Relaxed structures from a DFT study of these cases:
- a regular Si-Si bond with added H near the interface of SiO2 on Si(001) (model 2)
- a regular Si-Si bond near the interface of SiO2 on Si(001) (model 2)

They can include metastable forms and reference structures, such as a clean host or a free molecule. Learned potentials proposed many of the starting structures, and made any amorphous part.

A periodic cell (H7O84Si167, charge -1), relaxed in r2SCAN:
258
Lattice="12.1738 0 0 0 12.1738 0 0.0833 -0.0539 29.9199" pbc="T T T"
H 12.118 8.172 0.058
Si 9.068 6.943 0.21
Si 7.024 10.74 0.54
Si 4.106 5.239 0.672
O 7.849 7.924 0.663
Si 0.935 0.399 0.815
O 8.606 5.564 0.922
H 3.528 1.226 1.108
Si 10.06 3.001 1.092
O 3.854 6.79 1.06
Si 11.162 7.748 1.096
O 2.043 11.412 1.144
Si 4.913 1.754 1.221
Si 0.023 4.091 1.225
Si 10.908 11.635 1.256
Si 7.313 8.834 1.942
O 2.982 9.092 1.886
Si 6.143 0.045 2.216
Si 8.732 4.584 2.232
Si 1.132 2.325 2.299
Si 4.734 3.75 2.375
Si 3.536 7.642 2.419
Si 9.919 1.141 2.481
Si 12.052 6.061 2.469
Si 10.99 9.649 2.468
Si 2.509 10.556 2.459
Si 6.737 4.267 3.538
Si 5.584 7.993 3.509
Si 7.927 0.654 3.638
Si 9.028 9.182 3.623
Si 4.348 11.489 3.62
Si 2.954 2.996 3.686
Si 1.793 6.669 3.711
Si 10.268 5.451 3.824
Si 0.632 10.215 3.833
Si 11.644 1.803 3.877
Si 6.126 6.12 4.902
Si 3.674 1.155 4.984
Si 7.306 2.47 4.994
Si 9.633 7.342 5.049
Si 4.935 9.706 5.022
Si 8.487 10.987 5.022
Si 2.387 4.83 5.058
Si 0.044 12.098 5.136
Si 10.967 3.646 5.162
Si 1.216 8.422 5.175
Si 4.287 5.473 6.315
Si 1.889 0.554 6.427
Si 5.485 1.822 6.356
Si 9.108 3.025 6.434
Si 7.852 6.697 6.412
Si 11.495 7.88 6.44
Si 3.098 9.086 6.41
Si 6.701 10.352 6.412
Si 10.329 11.533 6.412
Si 0.611 4.262 6.492
Si 6.094 0.004 7.748
Si 4.88 3.652 7.721
Si 9.734 1.186 7.775
Si 1.243 2.39 7.781
Si 8.498 4.866 7.773
Si 12.135 6.081 7.825
Si 3.674 7.265 7.755
Si 7.276 8.524 7.777
Si 10.928 9.72 7.79
Si 2.477 10.91 7.784
Si 7.918 0.573 9.128
Si 11.578 1.773 9.136
Si 3.064 3.034 9.119
Si 6.684 4.242 9.133
Si 1.825 6.71 9.131
Si 5.461 7.909 9.14
Si 9.103 9.109 9.141
Si 0.61 10.325 9.124
Si 4.29 11.561 9.127
Si 10.314 5.455 9.167
Si 3.664 1.197 10.492
Si 7.289 2.385 10.477
Si 10.942 3.598 10.482
Si 2.434 4.867 10.463
Si 6.098 6.092 10.485
Si 9.722 7.307 10.509
Si 1.207 8.529 10.518
Si 4.871 9.749 10.503
Si 8.527 10.935 10.513
Si 12.186 12.124 10.527
Si 9.112 2.964 11.833
Si 0.596 4.264 11.809
Si 4.266 5.48 11.817
Si 1.858 0.566 11.877
Si 5.479 1.781 11.868
Si 7.904 6.714 11.87
Si 11.535 7.928 11.882
Si 3.031 9.186 11.863
Si 6.698 10.348 11.866
Si 10.365 11.481 11.902
Si 1.24 2.441 13.139
Si 8.494 4.817 13.128
Si 3.654 7.331 13.133
Si 9.71 1.131 13.217
Si 4.888 3.646 13.168
Si 12.078 6.059 13.175
Si 7.357 8.579 13.249
Si 2.427 10.946 13.348
Si 6.035 12.121 13.271
Si 10.961 9.693 13.37
Si 1.78 6.769 14.401
Si 11.593 1.801 14.456
Si 3.07 3.042 14.499
Si 6.708 4.251 14.529
Si 10.218 5.48 14.531
Si 5.487 7.941 14.49
Si 7.873 0.509 14.609
Si 9.146 9.067 14.763
Si 0.622 10.332 14.78
Si 4.269 11.492 14.756
H 11.152 7.419 15.375
Si 2.504 4.982 15.684
Si 10.943 3.611 15.768
Si 6.229 6.166 15.813
Si 7.386 2.435 15.863
Si 12.157 0.143 16.008
Si 3.658 1.284 15.954
Si 1.273 8.398 16.044
Si 9.278 7.035 16.074
Si 4.919 9.568 16.115
Si 8.515 10.958 16.14
O 7.665 6.641 16.512
Si 0.562 4.535 16.936
Si 4.162 6.027 17.031
Si 11.489 7.373 16.965
Si 10.109 0.26 17.237
Si 5.547 1.981 17.203
Si 9.349 2.592 17.184
Si 1.776 0.958 17.332
Si 3.291 8.265 17.291
O 12.093 5.936 17.516
Si 6.791 9.96 17.538
O 5.274 3.32 18.089
O 5.997 0.845 18.268
O 11.313 8.261 18.333
H 2.142 12.031 18.26
Si 1.422 3.054 18.497
O 9.14 3.348 18.658
Si 4.242 4.408 18.701
O 3.077 8.565 18.907
Si 6.03 11.593 19.014
O 2.852 3.636 19.057
Si 7.308 8.371 19.323
O 9.817 10.182 19.261
O 8.856 7.813 19.388
Si 10.466 11.656 19.404
O 6.275 7.105 19.489
Si 10.249 8.647 19.458
O 4.541 11.335 19.624
O 0.44 2.932 19.788
O 12.043 11.652 19.856
O 4.873 4.934 20.1
Si 8.898 3.21 20.253
O 7.064 11.704 20.268
O 7.866 2 20.532
Si 2.978 8.333 20.5
H 7.099 9.18 20.549
Si 5.397 6.36 20.644
O 9.652 0.132 20.653
O 2.326 0.014 20.788
O 1.484 7.872 20.921
O 11.026 8.591 20.869
Si 8.113 0.483 21.029
O 10.298 2.901 20.999
O 8.243 4.51 20.977
O 4.107 7.277 21.01
Si 3.656 11.263 20.967
Si 11.886 2.739 21.204
Si 0.747 12.085 21.156
O 3.241 9.735 21.253
Si 12.222 7.867 21.664
O 0.161 1.29 21.759
O 11.749 6.327 21.778
O 6.316 5.998 21.942
O 4.553 11.746 22.218
O 0.144 3.813 22.319
Si 7.343 4.791 22.305
O 0.657 10.963 22.291
H 7.936 0.346 22.479
O 6.586 3.419 22.759
Si 12.027 5.262 22.943
O 0.103 8.598 23.126
Si 12.223 10.166 23.534
O 8.251 5.218 23.588
O 1.163 5.771 23.723
Si 4.594 0.011 23.763
O 4.962 1.577 23.776
O 10.713 10.713 23.782
O 10.824 5.295 24.009
Si 6.121 2.639 24.099
O 3.137 11.901 24.415
Si 9.436 4.781 24.607
O 5.706 11.391 24.615
O 9.563 3.166 24.724
O 7.342 1.842 24.827
O 8.206 10.636 24.765
O 0.969 10.438 24.852
O 3.245 5.196 25.026
O 5.61 6.349 24.961
O 6.324 8.874 24.952
Si 9.732 11.08 25.013
O 5.508 3.737 25.107
O 9.679 0.524 25.218
Si 1.66 5.388 25.193
Si 6.726 10.39 25.34
Si 8.848 1.903 25.432
Si 4.754 5.09 25.508
Si 2.381 10.95 25.472
O 0.983 3.963 25.616
Si 6.054 7.598 25.884
O 3.321 9.692 25.87
O 9.213 5.446 26.074
O 1.289 6.607 26.2
O 10.304 10.167 26.219
O 2.913 2.426 26.586
O 7.39 7.24 26.721
O 0.451 1.543 26.819
Si 1.379 2.896 26.777
O 4.867 7.906 26.939
O 2.133 11.725 26.867
O 8.786 2.218 27.015
O 6.67 10.539 26.973
O 4.737 5.162 27.126
H 3.63 2.66 27.186
Si 8.288 6.016 27.273
Si 3.735 8.994 27.281
O 12.019 8.492 27.493
Si 1.096 7.423 27.588
Si 11.123 9.861 27.567
Si 0.901 0.213 27.667
O 7.312 4.809 27.765
O 2.428 8.293 27.926
O 11.996 11.199 27.852
O 5.434 2.917 28.084
O 1.134 3.683 28.152
Si 5.777 4.508 28.16
O 5.507 0.294 28.262
O 4.414 10.059 28.309
Si 5.834 10.866 28.353
O 9.281 0.14 28.493
Si 8.882 1.711 28.531
O 9.16 6.586 28.52
O 0.926 6.272 28.735
O 9.997 9.773 28.756
Si 5.866 1.672 29.044
O 1.28 0.722 29.161
O 7.462 1.819 29.289
Si 1.312 4.779 29.305
O 9.884 2.636 29.398
O 5.496 5.124 29.619
Si 9.39 11.082 29.583
O 2.887 4.709 29.745

A periodic cell (H7O84Si167, charge -1), relaxed in r2SCAN:
258
Lattice="12.1738 0 0 0 12.1738 0 0.0833 -0.0539 29.9199" pbc="T T T"
H 12.153 8.187 0.047
Si 9.096 6.95 0.191
Si 7.048 10.748 0.534
Si 4.135 5.255 0.666
O 7.882 7.935 0.652
Si 0.962 0.409 0.809
O 8.636 5.575 0.912
H 3.552 1.238 1.121
Si 10.083 3.011 1.084
O 3.903 6.809 1.053
Si 11.192 7.759 1.08
O 2.074 11.426 1.137
Si 4.938 1.765 1.22
Si 0.047 4.098 1.216
Si 10.935 11.646 1.253
Si 7.347 8.844 1.933
O 3.018 9.109 1.878
Si 6.174 0.057 2.21
Si 8.763 4.599 2.225
Si 1.163 2.338 2.29
Si 4.766 3.766 2.367
Si 3.573 7.659 2.411
Si 9.949 1.154 2.476
Si 12.085 6.074 2.454
Si 11.023 9.658 2.459
Si 2.542 10.571 2.452
Si 6.769 4.285 3.53
Si 5.619 8.011 3.504
Si 7.958 0.669 3.631
Si 9.061 9.196 3.615
Si 4.38 11.505 3.615
Si 2.985 3.014 3.676
Si 1.827 6.686 3.697
Si 10.303 5.469 3.813
Si 0.665 10.23 3.824
Si 11.676 1.819 3.868
Si 6.162 6.139 4.894
Si 3.708 1.175 4.975
Si 7.34 2.489 4.984
Si 2.423 4.85 5.047
Si 9.671 7.36 5.041
Si 4.972 9.726 5.017
Si 8.523 11.002 5.014
Si 11.005 3.666 5.149
Si 0.078 12.115 5.127
Si 1.255 8.44 5.166
Si 5.52 1.844 6.347
Si 4.323 5.494 6.305
Si 1.924 0.575 6.417
Si 9.145 3.046 6.418
Si 7.89 6.717 6.403
Si 11.533 7.9 6.432
Si 3.136 9.106 6.404
Si 6.737 10.375 6.407
Si 10.364 11.552 6.404
Si 0.648 4.284 6.481
Si 6.131 0.031 7.742
Si 4.918 3.676 7.712
Si 3.714 7.285 7.747
Si 9.768 1.209 7.761
Si 1.282 2.415 7.768
Si 8.539 4.885 7.759
Si 12.175 6.102 7.817
Si 7.316 8.546 7.769
Si 10.971 9.742 7.782
Si 2.518 10.934 7.777
Si 7.953 0.609 9.122
Si 11.615 1.798 9.115
Si 3.102 3.059 9.108
Si 6.729 4.264 9.119
Si 1.866 6.731 9.122
Si 5.502 7.93 9.133
Si 9.143 9.139 9.13
Si 0.654 10.348 9.117
Si 4.328 11.591 9.124
Si 10.351 5.478 9.156
Si 0.057 -0.016 10.507
Si 3.702 1.231 10.489
Si 7.324 2.419 10.483
Si 10.978 3.617 10.467
Si 2.478 4.889 10.455
Si 6.146 6.11 10.472
Si 9.761 7.334 10.495
Si 1.257 8.55 10.51
Si 4.909 9.772 10.49
Si 8.566 10.97 10.497
Si 9.155 2.999 11.834
Si 0.634 4.275 11.788
Si 4.32 5.497 11.803
Si 6.736 10.381 11.846
Si 1.894 0.595 11.868
Si 5.51 1.823 11.879
Si 7.948 6.748 11.861
Si 11.576 7.953 11.862
Si 3.082 9.204 11.862
Si 10.407 11.529 11.876
Si 1.282 2.469 13.142
Si 8.557 4.866 13.129
Si 12.164 6.086 13.142
Si 3.732 7.343 13.119
Si 9.755 1.166 13.218
Si 4.927 3.69 13.198
Si 7.396 8.618 13.232
Si 11.024 9.748 13.325
Si 2.453 10.97 13.331
Si 6.062 12.144 13.255
Si 1.845 6.789 14.36
Si 11.637 1.838 14.471
Si 3.091 3.086 14.528
Si 6.779 4.299 14.54
Si 10.324 5.486 14.518
Si 5.545 7.98 14.502
Si 7.902 0.525 14.584
Si 9.193 9.17 14.713
Si 4.287 11.522 14.732
Si 0.662 10.319 14.758
Si 2.523 5.041 15.711
Si 7.435 2.447 15.835
Si 11.004 3.645 15.819
Si 6.39 6.242 15.825
Si 12.184 0.13 15.976
Si 3.69 1.302 15.953
Si 9.479 7.167 15.959
Si 1.07 8.292 15.964
Si 4.835 9.583 16.099
Si 8.508 10.982 16.14
O 7.896 6.705 16.428
Si 0.591 4.591 17.036
Si 4.233 6.083 17.015
Si 10.14 0.238 17.22
Si 5.594 2.021 17.18
Si 9.381 2.576 17.184
Si 3.152 8.243 17.233
Si 1.803 0.924 17.314
Si 6.711 10.006 17.516
Si 11.261 7.29 17.649
O 12.103 5.874 17.827
O 5.352 3.403 18.004
H 2.172 11.99 18.232
O 6.05 0.941 18.303
H 12.053 8.372 18.305
Si 1.473 3.009 18.48
O 9.113 3.307 18.654
Si 4.275 4.424 18.654
O 10.108 7.227 18.898
O 2.997 8.527 18.864
O 10.161 9.922 18.936
O 2.927 3.577 18.983
Si 5.993 11.658 18.985
Si 10.556 11.456 19.299
O 6.25 7.099 19.53
Si 6.887 8.615 19.524
O 4.493 11.451 19.58
O 0.537 2.882 19.804
Si 9.897 8.552 19.78
O 12.099 11.603 19.831
O 4.862 4.903 20.087
O 7.028 11.643 20.243
Si 8.917 3.138 20.251
O 8.347 8.591 20.258
H 5.986 9.344 20.445
Si 2.932 8.327 20.465
O 7.994 1.853 20.553
O 9.643 11.956 20.556
Si 5.348 6.33 20.654
O 2.322 0.031 20.821
O 10.347 2.872 20.948
O 1.425 7.934 20.917
Si 3.654 11.279 20.943
Si 8.176 0.31 20.995
O 8.215 4.416 20.97
O 4.032 7.234 20.986
O 10.95 8.661 21.004
Si 11.926 2.715 21.191
O 3.259 9.737 21.175
Si 0.744 12.058 21.16
Si 12.185 7.894 21.703
O 0.132 1.253 21.763
O 11.74 6.343 21.779
O 6.276 5.942 21.942
O 4.565 11.715 22.204
O 0.16 3.811 22.295
Si 7.319 4.742 22.29
O 0.661 10.934 22.297
H 8.038 0.159 22.447
O 6.574 3.368 22.751
Si 12.026 5.256 22.924
O 0.122 8.584 23.183
O 8.237 5.188 23.561
Si 12.228 10.161 23.556
Si 4.595 -0.017 23.748
O 1.156 5.765 23.714
O 4.949 1.552 23.777
O 10.719 10.713 23.789
O 10.815 5.268 23.982
Si 6.109 2.61 24.101
O 3.139 11.873 24.398
Si 9.425 4.765 24.583
O 5.71 11.374 24.605
O 9.547 3.15 24.71
O 7.329 1.818 24.836
O 8.212 10.62 24.766
O 6.325 8.863 24.949
O 0.965 10.448 24.876
O 3.247 5.201 25.013
O 5.62 6.336 24.96
Si 9.733 11.073 25.017
O 5.501 3.723 25.094
O 9.673 0.516 25.224
Si 1.662 5.392 25.182
Si 6.73 10.377 25.335
Si 8.839 1.892 25.431
Si 4.754 5.08 25.499
Si 2.389 10.945 25.477
O 0.985 3.97 25.616
Si 6.059 7.587 25.882
O 3.325 9.684 25.877
O 9.21 5.442 26.046
O 1.298 6.615 26.187
O 10.307 10.165 26.226
O 2.934 2.437 26.542
O 7.397 7.238 26.718
O 0.47 1.547 26.814
Si 1.401 2.898 26.765
O 4.873 7.894 26.939
O 2.161 11.735 26.868
O 8.789 2.22 27.012
O 6.675 10.534 26.968
O 4.74 5.148 27.117
H 3.649 2.636 27.156
Si 8.299 6.012 27.257
Si 3.745 8.985 27.285
O 12.032 8.493 27.487
Si 1.106 7.422 27.58
Si 11.139 9.865 27.565
Si 0.921 0.217 27.661
O 7.323 4.803 27.749
O 12.018 11.201 27.842
O 2.439 8.286 27.932
O 5.451 2.909 28.076
Si 5.789 4.502 28.147
O 1.186 3.675 28.15
O 5.516 0.288 28.264
O 4.429 10.048 28.314
Si 5.846 10.861 28.351
O 9.309 0.148 28.489
Si 8.897 1.715 28.527
O 9.176 6.581 28.502
O 0.929 6.266 28.719
O 10.023 9.779 28.762
Si 5.882 1.668 29.04
O 1.3 0.729 29.154
O 7.477 1.81 29.288
Si 1.335 4.782 29.297
O 9.895 2.648 29.392
O 5.517 5.124 29.605
Si 9.414 11.091 29.582
O 2.905 4.736 29.753

A periodic cell (H7O84Si167, net moment 1 μB), relaxed in r2SCAN:
258
Lattice="12.1738 0 0 0 12.1738 0 0.0833 -0.0539 29.9199" pbc="T T T"
H 12.115 8.188 0.053
Si 9.063 6.959 0.204
Si 7.019 10.755 0.536
Si 4.103 5.255 0.662
O 7.844 7.94 0.662
Si 0.933 0.412 0.799
O 8.599 5.58 0.917
H 3.521 1.242 1.105
Si 10.055 3.017 1.089
O 3.849 6.804 1.055
Si 11.156 7.764 1.089
O 2.038 11.427 1.14
Si 4.906 1.769 1.212
Si 0.018 4.108 1.219
Si 10.903 11.65 1.245
Si 7.306 8.85 1.937
O 2.976 9.106 1.885
Si 6.137 0.061 2.209
Si 8.724 4.601 2.225
Si 1.125 2.339 2.288
Si 4.728 3.766 2.366
Si 3.529 7.656 2.413
Si 9.91 1.155 2.472
Si 12.044 6.077 2.463
Si 10.983 9.666 2.46
Si 2.503 10.571 2.454
Si 6.728 4.284 3.532
Si 5.576 8.008 3.505
Si 7.918 0.672 3.632
Si 9.02 9.201 3.617
Si 4.342 11.506 3.614
Si 2.946 3.012 3.675
Si 1.784 6.684 3.704
Si 10.259 5.47 3.817
Si 0.624 10.232 3.825
Si 11.635 1.819 3.865
Si 6.116 6.135 4.898
Si 3.664 1.173 4.975
Si 7.294 2.488 4.989
Si 2.378 4.844 5.049
Si 9.623 7.361 5.041
Si 4.925 9.723 5.015
Si 8.476 11.005 5.016
Si 0.033 12.116 5.124
Si 10.957 3.663 5.151
Si 1.206 8.438 5.166
Si 4.275 5.486 6.309
Si 1.875 0.575 6.414
Si 5.472 1.841 6.352
Si 9.097 3.046 6.425
Si 7.842 6.717 6.406
Si 11.484 7.899 6.43
Si 3.087 9.101 6.401
Si 6.689 10.371 6.406
Si 10.319 11.554 6.401
Si 0.6 4.279 6.482
Si 6.08 0.023 7.743
Si 4.863 3.668 7.723
Si 3.663 7.279 7.746
Si 9.725 1.207 7.763
Si 1.229 2.408 7.771
Si 8.485 4.885 7.767
Si 12.123 6.098 7.814
Si 7.264 8.545 7.773
Si 10.916 9.741 7.776
Si 2.459 10.928 7.766
Si 7.91 0.597 9.115
Si 11.566 1.795 9.127
Si 3.041 3.049 9.121
Si 6.671 4.262 9.129
Si 1.811 6.727 9.119
Si 5.447 7.925 9.134
Si 9.094 9.137 9.131
Si 0.596 10.347 9.109
Si 4.264 11.581 9.111
Si 10.303 5.473 9.158
Si 3.639 1.206 10.489
Si 7.282 2.405 10.469
Si 10.929 3.618 10.479
Si 2.41 4.889 10.461
Si 6.081 6.109 10.485
Si 9.708 7.329 10.492
Si 1.192 8.549 10.499
Si 4.839 9.769 10.481
Si 8.516 10.963 10.504
Si 12.175 12.144 10.514
Si 5.467 1.79 11.843
Si 9.104 2.983 11.833
Si 0.577 4.279 11.818
Si 4.242 5.495 11.815
Si 6.664 10.381 11.826
Si 1.832 0.576 11.885
Si 7.899 6.739 11.859
Si 11.521 7.951 11.86
Si 3.005 9.204 11.854
Si 10.355 11.523 11.895
Si 1.235 2.46 13.149
Si 4.881 3.648 13.142
Si 8.497 4.851 13.125
Si 3.621 7.351 13.127
Si 9.719 1.168 13.233
Si 12.078 6.101 13.17
Si 7.31 8.612 13.201
Si 6.022 12.138 13.25
Si 10.953 9.72 13.338
Si 2.404 10.949 13.359
Si 1.766 6.745 14.417
Si 11.598 1.86 14.494
Si 3.089 3.026 14.493
Si 6.699 4.259 14.497
Si 10.243 5.478 14.543
Si 5.455 7.967 14.467
Si 7.861 0.533 14.584
Si 9.078 9.194 14.69
Si 4.26 11.511 14.739
Si 0.573 10.349 14.792
Si 2.54 4.962 15.675
Si 7.404 2.459 15.826
Si 6.193 6.173 15.757
Si 9.176 7.139 15.831
Si 10.979 3.674 15.859
Si 12.149 0.164 16.017
Si 3.683 1.281 15.973
Si 1.229 8.38 16.03
Si 4.881 9.587 16.09
Si 8.487 11.014 16.146
O 7.675 6.659 16.386
Si 0.7 4.434 17.016
Si 4.169 6.026 17.04
Si 10.094 0.308 17.228
Si 5.599 2.004 17.194
Si 9.341 2.616 17.188
Si 3.296 8.264 17.315
Si 1.828 0.823 17.354
Si 6.74 9.993 17.506
Si 0.06 7.392 17.836
O 0.33 5.795 17.874
O 5.383 3.38 18.038
H 2.215 11.816 18.169
O 6.076 0.906 18.289
O 10.668 7.583 18.293
Si 1.532 2.887 18.525
O 9.093 3.321 18.669
Si 4.293 4.382 18.694
H 0.795 8.015 18.935
O 3.147 8.556 18.941
O 10.302 10.077 18.87
O 2.968 3.502 19.018
Si 6.037 11.632 18.992
Si 10.601 11.605 19.314
O 6.294 7.048 19.446
Si 7.079 8.491 19.401
Si 10.177 8.589 19.465
O 4.548 11.426 19.608
O 0.579 2.868 19.837
O 8.643 8.244 19.8
O 12.152 11.778 19.802
O 4.873 4.913 20.107
O 7.099 11.619 20.222
Si 8.947 3.116 20.27
H 6.456 9.241 20.515
O 8.002 1.847 20.569
Si 5.437 6.327 20.641
Si 3.063 8.347 20.554
O 9.687 11.977 20.607
O 2.38 0.04 20.842
O 11.145 8.578 20.75
O 10.387 2.797 20.919
Si 8.2 0.308 21.02
O 8.302 4.402 21.015
O 4.183 7.277 21.04
Si 3.722 11.306 20.986
O 1.593 7.897 21.06
Si 11.96 2.707 21.225
Si 0.798 12.1 21.173
O 3.35 9.765 21.257
Si 0.094 7.873 21.672
O 0.215 1.275 21.839
O 11.786 6.334 21.753
O 6.383 5.96 21.908
O 0.642 10.904 22.222
O 4.639 11.786 22.22
O 0.142 3.823 22.317
Si 7.375 4.738 22.312
H 8.031 0.144 22.465
O 6.579 3.386 22.745
Si 12.036 5.276 22.937
O 12.206 8.6 23.128
Si 12.205 10.176 23.513
O 8.251 5.183 23.605
O 1.168 5.785 23.721
Si 4.615 0.024 23.778
O 4.952 1.595 23.827
O 10.712 10.758 23.762
O 10.819 5.319 23.984
Si 6.13 2.643 24.114
O 3.143 11.881 24.374
Si 9.454 4.781 24.617
O 5.717 11.411 24.645
O 9.602 3.169 24.735
O 7.366 1.851 24.817
O 0.971 10.449 24.812
O 8.216 10.653 24.77
O 5.595 6.377 24.944
O 6.334 8.893 24.95
O 3.251 5.183 25.015
Si 9.742 11.097 25.013
O 5.546 3.768 25.106
O 9.695 0.536 25.236
Si 1.669 5.395 25.191
Si 8.866 1.915 25.44
Si 6.74 10.402 25.354
Si 2.38 10.951 25.448
Si 4.762 5.107 25.5
O 0.978 3.976 25.61
Si 6.056 7.613 25.876
O 3.31 9.691 25.86
O 9.231 5.452 26.078
O 1.308 6.617 26.197
O 10.327 10.165 26.197
O 2.908 2.439 26.583
O 7.395 7.241 26.701
O 0.445 1.556 26.811
Si 1.373 2.908 26.773
O 2.127 11.74 26.833
O 4.877 7.926 26.938
O 8.78 2.238 27.018
O 6.688 10.543 26.986
O 4.745 5.184 27.117
H 3.624 2.678 27.182
Si 8.294 6.026 27.268
Si 3.736 9.006 27.275
O 12.027 8.5 27.488
Si 0.902 0.224 27.65
Si 1.105 7.433 27.585
Si 11.13 9.869 27.558
O 7.318 4.821 27.765
O 12 11.208 27.843
O 2.436 8.303 27.928
O 5.435 2.934 28.078
O 1.127 3.694 28.148
Si 5.781 4.525 28.154
O 5.513 0.309 28.254
O 4.409 10.082 28.296
Si 5.833 10.881 28.351
O 9.276 0.156 28.487
Si 8.878 1.727 28.532
O 9.158 6.605 28.515
O 0.925 6.285 28.731
O 9.996 9.787 28.74
Si 5.865 1.688 29.036
O 1.288 0.727 29.146
O 7.459 1.835 29.294
Si 1.309 4.792 29.298
O 9.883 2.651 29.397
O 5.494 5.14 29.613
Si 9.387 11.093 29.57
O 2.884 4.72 29.74
